Relaxed structures from a DFT study of interstitial N at the coincidence interface of C54 TiSi2(001) with bcc Ta(110)

They can include metastable forms and reference structures, such as a clean host or a free molecule. Learned potentials proposed many of the starting structures, and made any amorphous part.

A slab (NSi72Ta60Ti36), relaxed in r2SCAN with the first 33 atoms held:
169
Lattice="7.1153 4.1324 0 -7.2 12.3972 0 0 0 33.49" pbc="T T F"
Ta 2.035 4.507 12.971
Ta -0.79 9.544 13.303
Ta -2.353 11.867 13.297
Ta -1.022 14.981 13.343
Ta 0.564 1.54 13.354
Ta 3.406 1.986 13.377
Ta -0.773 4.052 13.422
Ta 4.842 4.965 13.412
Ta -2.115 6.433 13.356
Ta 0.659 7.025 13.376
Ta 3.507 7.469 13.354
Ta -3.633 8.828 13.431
Ta 0.491 12.584 13.43
Ta 2.095 10.055 13.56
Ta -5.242 11.346 13.56
Si 4.44 3.232 15.46
Si -0.367 5.791 15.47
Si -2.848 10.268 15.456
Si -0.292 11.151 15.455
Si 2.057 1.671 15.593
Ti 2.036 4.512 15.587
Si -3.042 7.256 15.608
Si 2.013 7.353 15.588
Si -0.079 14.169 15.589
Si -0.278 2.968 15.663
Ti 6.833 4.409 15.73
Si 4.355 6.055 15.655
Ti -0.439 8.493 15.702
Ti 4.353 8.743 15.731
Ti -2.695 12.928 15.699
Ti 1.993 12.774 15.815
Si 1.973 9.988 16.05
Si -5.097 11.433 16.051
Ta 1.314 2.972 6.507
Ta 4.163 3.527 6.511
Ta -0.099 5.486 6.513
Ta 2.75 6.041 6.508
Ta 5.59 6.573 6.518
Ta -1.557 7.955 6.532
Ta 1.311 8.522 6.531
Ta 4.16 9.088 6.517
Ta -2.995 10.424 6.543
Ta -0.142 10.983 6.543
Ta 2.704 11.539 6.54
Ta -4.447 12.887 6.529
Ta -1.579 13.453 6.53
Ta 1.274 14.001 6.538
Ta -0.18 16.454 6.515
Ta 0.606 1.456 8.72
Ta -0.818 3.963 8.709
Ta 2.033 4.506 8.686
Ta 4.882 5.051 8.707
Ta -2.239 6.445 8.746
Ta 0.606 7.007 8.72
Ta 3.459 7.557 8.721
Ta -0.834 9.474 8.749
Ta -2.303 11.934 8.747
Ta -3.742 14.402 8.718
Ta -0.898 14.964 8.742
Ta -3.698 8.911 8.771
Ta 2.022 10.036 8.766
Ta -5.159 11.373 8.764
Ta 0.561 12.497 8.77
Ta 1.278 2.923 10.995
Ta 4.162 3.523 11.012
Ta 6.998 4.079 11.043
Ta -0.098 5.489 11.016
Ta 2.787 6.09 10.993
Ta 5.591 6.574 11.049
Ta -1.533 7.944 11.042
Ta 4.183 9.068 11.048
Ta -1.605 13.463 11.036
Ta 1.332 8.557 11.07
Ta -3.012 10.414 11.061
Ta -0.126 10.993 11.062
Ta 2.705 11.528 11.111
Ta -4.468 12.851 11.068
Ta 1.272 14.013 11.108
Si 3.285 3.854 17.742
Si 0.789 5.175 17.747
Ti 0.88 2.435 17.838
Si -1.465 3.812 17.821
Si 5.54 5.214 17.812
Ti -1.56 6.547 17.765
Ti 3.195 6.593 17.831
Si 0.838 7.949 17.814
Si -1.629 9.279 17.802
Si -1.502 12.127 17.786
Si -3.968 13.466 17.811
Ti -1.569 14.87 17.752
Si -3.902 7.967 17.903
Ti -3.854 10.692 17.947
Ti 0.724 10.721 17.948
Si -6.332 12.125 17.948
Si 0.77 13.451 17.896
Si 3.202 9.297 17.951
Si 5.639 3.848 19.948
Si -1.498 7.946 19.944
Ti -1.56 10.707 19.95
Si -1.615 13.469 19.925
Si 0.825 1.083 20.014
Ti 3.221 2.468 19.951
Si 0.885 3.865 19.973
Si -1.575 5.162 19.97
Si 3.17 5.168 19.952
Ti 0.84 6.557 19.965
Ti 5.586 6.577 19.992
Si 3.249 7.948 20.021
Si -3.962 9.303 20.026
Si 0.795 9.274 19.996
Ti 3.199 10.703 20.021
Si -3.919 12.136 19.99
Si 0.835 12.114 20.016
Ti 0.801 14.844 20.019
Si -0.295 1.771 22.128
Si 2 3.123 22.126
Ti 4.408 4.519 22.099
Si -2.665 5.889 22.137
Si 2.073 5.913 22.129
Si -0.39 7.224 22.125
Ti -2.724 8.626 22.104
Ti 2.003 8.628 22.13
Si -5.087 10.024 22.112
Si -0.348 10.024 22.087
Si -2.788 11.374 22.076
Si 1.954 11.395 22.088
Ti -5.138 12.776 22.11
Ti -0.399 12.785 22.094
Si -2.738 14.176 22.051
Si -0.442 15.528 22.111
Ti -0.338 4.527 22.161
Si 4.365 7.265 22.153
Si 4.407 3.094 24.201
Si -2.952 7.267 24.185
Ti -0.336 8.668 24.233
Si 2.018 10.093 24.21
Si -5.119 11.352 24.237
Si -0.427 11.387 24.221
Ti -2.737 12.782 24.184
Ti 1.972 12.77 24.226
Si -0.316 14.162 24.237
Si 2.12 1.731 24.275
Si -0.327 3.096 24.268
Ti 2.036 4.508 24.302
Ti 6.82 4.48 24.28
Si -0.254 5.933 24.333
Si 4.44 5.897 24.253
Si 1.988 7.27 24.313
Si -2.69 10.008 24.254
Ti 4.395 8.645 24.378
Si -1.875 6.475 26.104
Si 2.533 8.96 26.242
Si -1.565 12.061 26.325
Ti -1.566 14.787 26.349
Ti 0.837 2.248 26.397
Si -1.441 3.386 26.396
Si 3.262 3.507 26.356
Si 5.398 5.045 26.378
Si -1.588 9.357 26.426
Ti -3.888 10.627 26.39
Ti 0.751 10.732 26.377
Si -6.168 11.933 26.35
Si -3.894 13.31 26.407
Si 0.776 13.441 26.397
Ti 3.174 6.429 26.452
Ti 0.518 7.3 26.531
Si -4.157 8.026 26.533
Si 1.152 4.643 26.811
N 1.557 6.124 27.595

A slab (NSi72Ta60Ti36), relaxed in r2SCAN with the first 33 atoms held:
169
Lattice="7.1153 4.1324 0 -7.2 12.3972 0 0 0 33.49" pbc="T T F"
Ta 2.035 4.507 12.971
Ta -0.79 9.544 13.303
Ta -2.353 11.867 13.297
Ta -1.022 14.981 13.343
Ta 0.564 1.54 13.354
Ta 3.406 1.986 13.377
Ta -0.773 4.052 13.422
Ta 4.842 4.965 13.412
Ta -2.115 6.433 13.356
Ta 0.659 7.025 13.376
Ta 3.507 7.469 13.354
Ta -3.633 8.828 13.431
Ta 0.491 12.584 13.43
Ta 2.095 10.055 13.56
Ta -5.242 11.346 13.56
Si 4.44 3.232 15.46
Si -0.367 5.791 15.47
Si -2.848 10.268 15.456
Si -0.292 11.151 15.455
Si 2.057 1.671 15.593
Ti 2.036 4.512 15.587
Si -3.042 7.256 15.608
Si 2.013 7.353 15.588
Si -0.079 14.169 15.589
Si -0.278 2.968 15.663
Ti 6.833 4.409 15.73
Si 4.355 6.055 15.655
Ti -0.439 8.493 15.702
Ti 4.353 8.743 15.731
Ti -2.695 12.928 15.699
Ti 1.993 12.774 15.815
Si 1.973 9.988 16.05
Si -5.097 11.433 16.051
Ta 1.314 2.972 6.508
Ta 4.163 3.527 6.512
Ta -0.099 5.486 6.513
Ta 2.75 6.041 6.508
Ta 5.589 6.574 6.518
Ta -1.557 7.956 6.532
Ta 1.311 8.522 6.531
Ta 4.16 9.089 6.517
Ta -2.995 10.424 6.543
Ta -0.142 10.984 6.543
Ta 2.704 11.54 6.54
Ta -4.448 12.887 6.529
Ta -1.579 13.453 6.53
Ta 1.274 14.002 6.538
Ta -0.181 16.454 6.515
Ta 0.605 1.457 8.72
Ta -0.818 3.963 8.709
Ta 2.032 4.507 8.686
Ta 4.882 5.051 8.707
Ta -2.239 6.445 8.746
Ta 0.606 7.007 8.72
Ta 3.459 7.557 8.721
Ta -0.834 9.474 8.749
Ta -2.303 11.934 8.747
Ta -3.742 14.402 8.717
Ta -0.898 14.964 8.742
Ta -3.698 8.911 8.771
Ta 2.022 10.036 8.766
Ta -5.159 11.373 8.764
Ta 0.56 12.497 8.77
Ta 1.278 2.923 10.995
Ta 4.162 3.523 11.012
Ta 6.998 4.079 11.043
Ta -0.098 5.489 11.017
Ta 2.787 6.09 10.993
Ta 5.591 6.575 11.049
Ta -1.533 7.944 11.043
Ta 4.183 9.069 11.049
Ta -1.605 13.463 11.036
Ta 1.332 8.558 11.07
Ta -3.013 10.414 11.061
Ta -0.126 10.993 11.062
Ta 2.705 11.528 11.111
Ta -4.469 12.851 11.068
Ta 1.272 14.013 11.108
Si 3.286 3.852 17.743
Si 0.79 5.175 17.744
Ti 0.88 2.434 17.835
Si -1.465 3.815 17.817
Si 5.543 5.212 17.812
Ti -1.559 6.55 17.762
Ti 3.195 6.595 17.83
Si 0.838 7.954 17.812
Si -1.628 9.286 17.806
Si -1.503 12.133 17.798
Si -3.968 13.465 17.815
Ti -1.569 14.869 17.753
Si -3.9 7.971 17.905
Si 3.202 9.299 17.95
Ti 0.724 10.725 17.948
Si -6.332 12.125 17.948
Si 0.769 13.451 17.896
Ti -3.855 10.696 17.955
Si 5.648 3.847 19.948
Si -1.501 7.949 19.942
Si -1.62 13.472 19.934
Si 0.834 1.082 20.014
Ti 3.23 2.47 19.958
Si 0.894 3.864 19.963
Si -1.579 5.167 19.96
Si 3.174 5.166 19.95
Ti 0.843 6.556 19.957
Ti 5.592 6.58 19.984
Si 3.248 7.95 20.019
Si -3.965 9.305 20.038
Si 0.79 9.275 19.994
Ti -1.565 10.71 19.965
Ti 3.194 10.705 20.019
Si -3.915 12.141 20.007
Si 0.834 12.114 20.022
Ti 0.807 14.843 20.018
Si -0.296 1.783 22.112
Si 2.011 3.138 22.126
Ti -0.338 4.524 22.129
Ti 4.419 4.517 22.097
Si -2.67 5.896 22.132
Si 2.075 5.907 22.128
Si -0.386 7.225 22.113
Si 4.37 7.253 22.144
Ti -2.721 8.622 22.118
Ti 2.005 8.629 22.127
Si -5.082 10.036 22.125
Si -0.347 10.02 22.086
Si -2.792 11.382 22.108
Si 1.96 11.405 22.098
Ti -5.146 12.784 22.133
Ti -0.399 12.791 22.102
Si -2.738 14.19 22.091
Si -0.442 15.513 22.104
Si 4.375 3.131 24.229
Ti 6.842 4.491 24.238
Si 4.463 5.883 24.25
Si -2.943 7.253 24.225
Ti -0.293 8.672 24.227
Si 2.045 10.083 24.22
Si -0.393 11.394 24.215
Ti -2.738 12.775 24.231
Ti 1.987 12.781 24.241
Si -0.335 14.175 24.246
Si 2.115 1.771 24.282
Si -0.308 3.117 24.251
Ti 2.029 4.525 24.34
Si -0.262 5.919 24.268
Si 1.998 7.255 24.294
Ti 4.368 8.634 24.346
Si -2.682 9.992 24.274
Si -5.156 11.364 24.28
Si -1.854 6.285 26.087
Si -1.447 3.473 26.346
Si 2.469 8.868 26.264
Si -1.47 11.985 26.298
Ti 0.84 2.349 26.404
Si 5.54 5.069 26.35
Ti 3.271 6.442 26.41
Ti 0.456 7.229 26.396
Si -1.573 9.338 26.414
Ti -3.884 10.624 26.385
Ti 0.777 10.732 26.387
Si -6.262 11.966 26.427
Si -4.073 13.254 26.375
Si 0.77 13.481 26.417
Ti -1.676 14.778 26.362
Si 3.302 3.844 26.532
Si -4.176 8.039 26.56
Si 1.207 4.841 26.938
N 3.61 2.28 27.263

A slab (NSi72Ta60Ti36), relaxed in r2SCAN with the first 33 atoms held:
169
Lattice="7.1153 4.1324 0 -7.2 12.3972 0 0 0 33.49" pbc="T T F"
Ta 2.035 4.507 12.971
Ta -0.79 9.544 13.303
Ta -2.353 11.867 13.297
Ta -1.022 14.981 13.343
Ta 0.564 1.54 13.354
Ta 3.406 1.986 13.377
Ta -0.773 4.052 13.422
Ta 4.842 4.965 13.412
Ta -2.115 6.433 13.356
Ta 0.659 7.025 13.376
Ta 3.507 7.469 13.354
Ta -3.633 8.828 13.431
Ta 0.491 12.584 13.43
Ta 2.095 10.055 13.56
Ta -5.242 11.346 13.56
Si 4.44 3.232 15.46
Si -0.367 5.791 15.47
Si -2.848 10.268 15.456
Si -0.292 11.151 15.455
Si 2.057 1.671 15.593
Ti 2.036 4.512 15.587
Si -3.042 7.256 15.608
Si 2.013 7.353 15.588
Si -0.079 14.169 15.589
Si -0.278 2.968 15.663
Ti 6.833 4.409 15.73
Si 4.355 6.055 15.655
Ti -0.439 8.493 15.702
Ti 4.353 8.743 15.731
Ti -2.695 12.928 15.699
Ti 1.993 12.774 15.815
Si 1.973 9.988 16.05
Si -5.097 11.433 16.051
Ta 1.314 2.972 6.508
Ta 4.163 3.527 6.511
Ta -0.099 5.486 6.513
Ta 2.75 6.041 6.508
Ta 5.59 6.573 6.518
Ta -1.557 7.955 6.532
Ta 1.311 8.522 6.531
Ta 4.16 9.089 6.517
Ta -2.995 10.424 6.543
Ta -0.142 10.983 6.543
Ta 2.704 11.539 6.54
Ta -4.448 12.887 6.529
Ta -1.579 13.453 6.53
Ta 1.274 14.001 6.538
Ta -0.18 16.454 6.515
Ta 0.605 1.456 8.72
Ta -0.818 3.963 8.709
Ta 2.032 4.506 8.686
Ta 4.882 5.051 8.708
Ta -2.239 6.445 8.747
Ta 0.606 7.007 8.72
Ta 3.459 7.557 8.721
Ta -0.834 9.474 8.749
Ta -2.303 11.934 8.747
Ta -3.742 14.402 8.718
Ta -0.898 14.964 8.743
Ta -3.698 8.911 8.771
Ta 2.022 10.036 8.766
Ta -5.159 11.373 8.764
Ta 0.561 12.497 8.77
Ta 1.278 2.922 10.995
Ta 4.162 3.523 11.012
Ta 6.998 4.079 11.043
Ta -0.098 5.489 11.016
Ta 2.787 6.09 10.993
Ta 5.591 6.574 11.048
Ta -1.533 7.944 11.043
Ta 4.183 9.068 11.049
Ta -1.605 13.463 11.036
Ta 1.332 8.558 11.07
Ta -3.012 10.414 11.061
Ta -0.126 10.994 11.063
Ta 2.705 11.528 11.111
Ta -4.469 12.851 11.068
Ta 1.272 14.013 11.108
Si 3.285 3.851 17.741
Si 0.792 5.177 17.736
Ti 0.879 2.43 17.834
Si -1.466 3.813 17.814
Si 5.543 5.211 17.809
Ti -1.557 6.553 17.754
Ti 3.196 6.596 17.825
Si 0.839 7.958 17.807
Si -1.631 9.291 17.797
Si -1.5 12.131 17.795
Si -3.97 13.462 17.814
Ti -1.571 14.867 17.756
Si -3.899 7.973 17.909
Si 0.763 13.446 17.907
Si 3.205 9.307 17.951
Ti -3.858 10.693 17.957
Ti 0.727 10.73 17.951
Si -6.331 12.117 17.953
Si 5.646 3.847 19.948
Si -1.575 5.173 19.948
Si 3.178 5.169 19.941
Ti 0.841 6.559 19.944
Si -1.513 7.954 19.927
Si -1.615 13.467 19.942
Si 0.834 1.083 20.013
Ti 3.234 2.468 19.953
Si 0.892 3.864 19.951
Ti 5.594 6.58 19.98
Si 3.249 7.947 20.01
Si -3.972 9.305 20.046
Si 0.784 9.277 19.989
Ti -1.568 10.711 19.959
Ti 3.185 10.707 20.035
Si -3.915 12.14 20.005
Si 0.845 12.109 20.044
Ti 0.809 14.838 20.038
Si -0.299 1.775 22.122
Si 2.006 3.138 22.1
Ti -0.334 4.525 22.114
Ti 4.407 4.521 22.089
Si -2.664 5.879 22.12
Si 2.075 5.932 22.109
Si -0.388 7.228 22.076
Si 4.381 7.27 22.134
Ti -2.716 8.63 22.115
Ti 2.012 8.646 22.109
Si -0.341 10.032 22.073
Si -2.795 11.385 22.102
Ti -5.146 12.777 22.122
Ti -0.401 12.788 22.118
Si -2.743 14.18 22.091
Si -0.448 15.532 22.108
Si -5.086 10.013 22.158
Si 1.957 11.377 22.163
Si 2.079 1.788 24.244
Si -0.319 3.131 24.243
Si 4.36 3.138 24.233
Si 4.437 5.909 24.229
Si -0.153 5.963 24.219
Si -2.941 7.231 24.191
Ti -0.384 8.632 24.177
Si -0.412 11.37 24.234
Si -0.379 14.181 24.23
Ti 2.04 4.529 24.277
Ti 6.818 4.488 24.275
Si 2.034 7.296 24.266
Si 2.019 9.95 24.284
Si -2.7 10.012 24.261
Si -5.136 11.385 24.262
Ti -2.763 12.783 24.257
Ti 1.989 12.776 24.327
Ti 4.415 8.664 24.358
Si -1.652 6.432 26.01
Si 5.479 5.154 26.339
Ti -1.614 14.854 26.346
Ti 0.844 2.402 26.392
Si -1.399 3.553 26.362
Si 3.272 3.8 26.449
Ti 3.264 6.556 26.385
Ti 0.64 7.48 26.397
Si -1.48 9.432 26.403
Ti -3.888 10.638 26.357
Ti 0.855 10.767 26.401
Si -6.122 12.027 26.391
Si -1.485 12.059 26.363
Si -4.021 13.519 26.36
Si 0.621 13.565 26.372
Si -3.746 7.96 26.48
Si 2.77 9.103 26.548
Si 1.218 4.914 26.837
N 2.643 10.719 27.292

A slab (NSi72Ta60Ti36), relaxed in r2SCAN with the first 33 atoms held:
169
Lattice="7.1153 4.1324 0 -7.2 12.3972 0 0 0 33.49" pbc="T T F"
Ta 2.035 4.507 12.971
Ta -0.79 9.544 13.303
Ta -2.353 11.867 13.297
Ta -1.022 14.981 13.343
Ta 0.564 1.54 13.354
Ta 3.406 1.986 13.377
Ta -0.773 4.052 13.422
Ta 4.842 4.965 13.412
Ta -2.115 6.433 13.356
Ta 0.659 7.025 13.376
Ta 3.507 7.469 13.354
Ta -3.633 8.828 13.431
Ta 0.491 12.584 13.43
Ta 2.095 10.055 13.56
Ta -5.242 11.346 13.56
Si 4.44 3.232 15.46
Si -0.367 5.791 15.47
Si -2.848 10.268 15.456
Si -0.292 11.151 15.455
Si 2.057 1.671 15.593
Ti 2.036 4.512 15.587
Si -3.042 7.256 15.608
Si 2.013 7.353 15.588
Si -0.079 14.169 15.589
Si -0.278 2.968 15.663
Ti 6.833 4.409 15.73
Si 4.355 6.055 15.655
Ti -0.439 8.493 15.702
Ti 4.353 8.743 15.731
Ti -2.695 12.928 15.699
Ti 1.993 12.774 15.815
Si 1.973 9.988 16.05
Si -5.097 11.433 16.051
Ta 1.314 2.972 6.508
Ta 4.163 3.528 6.512
Ta -0.099 5.486 6.513
Ta 2.75 6.041 6.508
Ta 5.59 6.574 6.518
Ta -1.557 7.955 6.532
Ta 1.311 8.522 6.531
Ta 4.16 9.089 6.517
Ta -2.995 10.424 6.543
Ta -0.142 10.984 6.543
Ta 2.704 11.54 6.54
Ta -4.448 12.887 6.529
Ta -1.579 13.453 6.53
Ta 1.274 14.002 6.538
Ta -0.181 16.454 6.515
Ta 0.605 1.457 8.72
Ta -0.818 3.963 8.709
Ta 2.032 4.507 8.686
Ta 4.882 5.051 8.708
Ta -2.239 6.445 8.747
Ta 0.606 7.007 8.72
Ta 3.459 7.557 8.721
Ta -0.834 9.474 8.749
Ta -2.303 11.934 8.747
Ta -3.742 14.402 8.717
Ta -0.898 14.964 8.743
Ta -3.698 8.911 8.771
Ta 2.022 10.036 8.767
Ta -5.159 11.373 8.764
Ta 0.56 12.497 8.77
Ta 1.278 2.923 10.995
Ta 4.162 3.523 11.012
Ta 6.998 4.079 11.043
Ta -0.098 5.489 11.017
Ta 2.787 6.091 10.993
Ta 5.591 6.575 11.049
Ta -1.533 7.944 11.043
Ta 4.182 9.069 11.049
Ta -1.605 13.463 11.036
Ta 1.332 8.558 11.071
Ta -3.012 10.414 11.061
Ta -0.126 10.994 11.062
Ta 2.705 11.528 11.111
Ta -4.469 12.851 11.068
Ta 1.272 14.013 11.108
Si 3.283 3.846 17.744
Si 0.79 5.177 17.741
Ti 0.877 2.432 17.831
Si -1.467 3.817 17.814
Si 5.541 5.21 17.807
Ti -1.558 6.553 17.765
Ti 3.194 6.595 17.83
Si 0.837 7.957 17.813
Si -1.626 9.288 17.811
Si -1.501 12.13 17.796
Si -3.971 13.463 17.815
Ti -1.571 14.866 17.752
Si -3.899 7.975 17.906
Si 3.204 9.302 17.949
Ti 0.727 10.727 17.949
Si -6.334 12.12 17.947
Si 0.768 13.452 17.897
Ti -3.855 10.695 17.957
Si 5.644 3.842 19.947
Si 3.173 5.163 19.947
Si -1.505 7.955 19.949
Si -1.623 13.473 19.935
Si 0.827 1.08 20.006
Ti 3.227 2.464 19.964
Si 0.884 3.865 19.951
Si -1.584 5.17 19.958
Ti 0.84 6.558 19.955
Ti 5.584 6.578 19.974
Si 3.246 7.953 20.015
Si -3.959 9.307 20.049
Si 0.792 9.276 19.993
Ti -1.563 10.716 19.972
Ti 3.195 10.707 20.02
Si -3.909 12.138 20.01
Si 0.842 12.116 20.023
Ti 0.81 14.842 20.018
Si -0.309 1.78 22.101
Si 1.997 3.154 22.105
Ti -0.348 4.521 22.119
Ti 4.41 4.506 22.093
Si -2.666 5.905 22.134
Si 2.073 5.905 22.125
Si -0.386 7.228 22.115
Si 4.359 7.235 22.134
Ti -2.715 8.628 22.14
Ti 2.007 8.629 22.127
Si -5.076 10.05 22.135
Si -0.345 10.024 22.087
Si -2.792 11.396 22.134
Si 1.969 11.409 22.106
Ti -5.159 12.775 22.114
Ti -0.392 12.792 22.093
Si -2.74 14.162 22.112
Si -0.455 15.498 22.093
Si 2.035 1.783 24.221
Si 4.343 3.116 24.236
Ti 6.802 4.477 24.216
Ti -0.274 8.685 24.233
Si 2.074 10.08 24.217
Si -0.352 11.398 24.197
Si -0.326 14.147 24.248
Si -0.362 3.123 24.25
Ti 2.011 4.527 24.339
Si -0.266 5.929 24.252
Si 4.455 5.866 24.252
Si -2.919 7.238 24.256
Si 1.996 7.243 24.291
Ti 4.361 8.616 24.321
Si -2.654 9.997 24.303
Si -5.165 11.404 24.291
Ti -2.761 12.785 24.32
Ti 2.015 12.795 24.255
Si -1.825 6.2 26.09
Si 2.481 8.82 26.263
Ti -3.852 10.745 26.344
Si -1.266 11.979 26.333
Ti -1.64 14.714 26.306
Ti 0.765 2.363 26.401
Si -1.518 3.517 26.355
Si 5.562 5.027 26.358
Ti 3.259 6.398 26.412
Ti 0.453 7.218 26.4
Si -1.498 9.409 26.447
Ti 0.856 10.723 26.378
Si -6.368 11.995 26.412
Si 0.823 13.503 26.442
Si -4.251 13.552 26.357
Si 3.267 3.691 26.49
Si -4.192 8.152 26.637
N -2.771 12.737 26.766
Si 1.243 4.787 26.955

A slab (NSi72Ta60Ti36), relaxed in r2SCAN with the first 33 atoms held:
169
Lattice="7.1153 4.1324 0 -7.2 12.3972 0 0 0 33.49" pbc="T T F"
Ta 2.035 4.507 12.971
Ta -0.79 9.544 13.303
Ta -2.353 11.867 13.297
Ta -1.022 14.981 13.343
Ta 0.564 1.54 13.354
Ta 3.406 1.986 13.377
Ta -0.773 4.052 13.422
Ta 4.842 4.965 13.412
Ta -2.115 6.433 13.356
Ta 0.659 7.025 13.376
Ta 3.507 7.469 13.354
Ta -3.633 8.828 13.431
Ta 0.491 12.584 13.43
Ta 2.095 10.055 13.56
Ta -5.242 11.346 13.56
Si 4.44 3.232 15.46
Si -0.367 5.791 15.47
Si -2.848 10.268 15.456
Si -0.292 11.151 15.455
Si 2.057 1.671 15.593
Ti 2.036 4.512 15.587
Si -3.042 7.256 15.608
Si 2.013 7.353 15.588
Si -0.079 14.169 15.589
Si -0.278 2.968 15.663
Ti 6.833 4.409 15.73
Si 4.355 6.055 15.655
Ti -0.439 8.493 15.702
Ti 4.353 8.743 15.731
Ti -2.695 12.928 15.699
Ti 1.993 12.774 15.815
Si 1.973 9.988 16.05
Si -5.097 11.433 16.051
Ta 1.314 2.972 6.508
Ta 4.163 3.527 6.511
Ta -0.099 5.485 6.513
Ta 2.75 6.04 6.508
Ta 5.59 6.573 6.518
Ta -1.557 7.955 6.532
Ta 1.311 8.522 6.531
Ta 4.16 9.088 6.517
Ta -2.995 10.424 6.543
Ta -0.142 10.983 6.543
Ta 2.704 11.539 6.539
Ta -4.448 12.887 6.529
Ta -1.58 13.453 6.53
Ta 1.275 14.001 6.538
Ta -0.18 16.454 6.515
Ta 0.605 1.456 8.72
Ta -0.818 3.963 8.71
Ta 2.032 4.506 8.686
Ta 4.882 5.051 8.708
Ta -2.239 6.444 8.747
Ta 0.606 7.007 8.72
Ta 3.459 7.557 8.721
Ta -0.834 9.474 8.749
Ta -2.303 11.934 8.747
Ta -3.742 14.402 8.718
Ta -0.898 14.964 8.743
Ta -3.698 8.911 8.771
Ta 2.022 10.036 8.766
Ta -5.159 11.373 8.764
Ta 0.561 12.497 8.77
Ta 1.278 2.922 10.995
Ta 4.162 3.523 11.012
Ta 6.998 4.079 11.043
Ta -0.098 5.489 11.016
Ta 2.787 6.09 10.993
Ta 5.591 6.574 11.049
Ta -1.533 7.944 11.042
Ta 4.182 9.068 11.049
Ta -1.605 13.463 11.036
Ta 1.332 8.558 11.07
Ta -3.012 10.413 11.061
Ta -0.126 10.994 11.062
Ta 2.705 11.528 11.11
Ta -4.468 12.851 11.069
Ta 1.272 14.013 11.108
Si 3.284 3.854 17.741
Si 0.792 5.182 17.746
Ti 0.881 2.435 17.836
Si -1.465 3.817 17.811
Si 5.544 5.212 17.803
Ti -1.558 6.553 17.761
Ti 3.199 6.597 17.828
Si 0.841 7.955 17.816
Si -1.628 9.284 17.805
Si -1.503 12.124 17.794
Si -3.966 13.463 17.812
Ti -1.57 14.865 17.751
Si -3.896 7.969 17.906
Si -6.335 12.12 17.946
Si 0.764 13.442 17.9
Si 3.205 9.305 17.951
Ti -3.858 10.688 17.952
Ti 0.727 10.723 17.956
Ti 3.227 2.471 19.947
Si 5.642 3.848 19.936
Si 3.168 5.17 19.947
Si -1.499 7.951 19.946
Si -1.608 13.466 19.933
Si 0.833 1.083 20.004
Si 0.888 3.87 19.966
Si -1.567 5.172 19.96
Ti 0.844 6.564 19.969
Ti 5.592 6.578 19.967
Si 3.251 7.951 20.014
Si -3.964 9.302 20.04
Si 0.788 9.277 20.01
Ti -1.555 10.706 19.965
Ti 3.194 10.709 20.028
Si -3.917 12.139 19.991
Si 0.846 12.108 20.039
Ti 0.813 14.835 20.018
Si -0.295 1.79 22.096
Si 2.009 3.143 22.122
Ti -0.332 4.539 22.143
Ti 4.419 4.52 22.084
Si -2.656 5.891 22.103
Si 2.074 5.923 22.139
Si 4.378 7.239 22.121
Si -0.372 7.264 22.139
Ti -2.721 8.625 22.12
Ti 2.021 8.632 22.127
Si -5.092 10.008 22.143
Si -0.331 10.03 22.122
Si -2.787 11.381 22.075
Si 1.961 11.381 22.139
Ti -5.147 12.775 22.11
Ti -0.405 12.772 22.113
Si -2.748 14.18 22.062
Si -0.444 15.517 22.076
Si 4.366 3.109 24.208
Ti 6.812 4.488 24.191
Si 4.481 5.882 24.244
Si -2.819 7.254 24.22
Si 2.088 10.018 24.242
Si -2.759 10.06 24.228
Si -5.184 11.383 24.249
Ti -2.776 12.787 24.187
Si -0.368 14.183 24.22
Si 2.103 1.767 24.259
Si -0.298 3.106 24.259
Ti 2.033 4.541 24.333
Si -0.235 5.98 24.277
Si 2.055 7.295 24.32
Ti 4.445 8.627 24.293
Ti -0.334 8.71 24.324
Si -0.44 11.421 24.282
Ti 1.999 12.752 24.307
Si -1.806 6.145 26.153
Si 2.854 8.944 26.315
Ti 0.852 10.652 26.344
Ti 0.867 2.321 26.418
Si -1.423 3.494 26.385
Si 3.321 3.682 26.422
Si 5.622 5.066 26.352
Ti 3.322 6.429 26.431
Ti 0.614 7.205 26.432
Si -3.797 7.856 26.44
Si -1.857 9.578 26.421
Ti -4.04 10.684 26.365
Si -6.353 12.003 26.364
Si -1.678 12.147 26.425
Si -3.943 13.405 26.36
Si 0.605 13.446 26.366
Ti -1.607 14.806 26.356
N -0.277 8.964 26.558
Si 1.34 4.754 26.993
